Relaxed crystal structures

Pm6CuS5 (C2/m), relaxed in r2SCAN:
{"group": "C2/m", "cell": {"a": 7.023, "b": 12.133, "c": 7.011, "beta": 109.45}, "sites": [["Pm", "4i", 0.2495, 0, 0.7505], ["Pm", "8j", 0.2513, 0.3331, 0.7513], ["Cu", "2a", 0, 0, 0], ["S", "2d", 0, 0.5, 0.5], ["S", "4g", 0, 0.3343, 0], ["S", "4h", 0, 0.1687, 0.5]]}

K2Cu2ZrS4 (C2/m), relaxed in r2SCAN:
{"group": "C2/m", "cell": {"a": 13.909, "b": 3.799, "c": 7.462, "beta": 109.08}, "sites": [["K", "4i", 0.1359, 0, 0.5618], ["Cu", "4i", 0.321, 0, 0.0131], ["Zr", "2a", 0, 0, 0], ["S", "4i", 0.1955, 0, 0.1765], ["S", "4i", 0.4824, 0, 0.2276]]}

K2Cu2ZrS4 (C2/m), relaxed in r2SCANh:
{"group": "C2/m", "cell": {"a": 13.924, "b": 3.803, "c": 7.462, "beta": 109.12}, "sites": [["K", "4i", 0.1363, 0, 0.5629], ["Cu", "4i", 0.3207, 0, 0.013], ["Zr", "2a", 0, 0, 0], ["S", "4i", 0.1948, 0, 0.1766], ["S", "4i", 0.4829, 0, 0.2272]]}
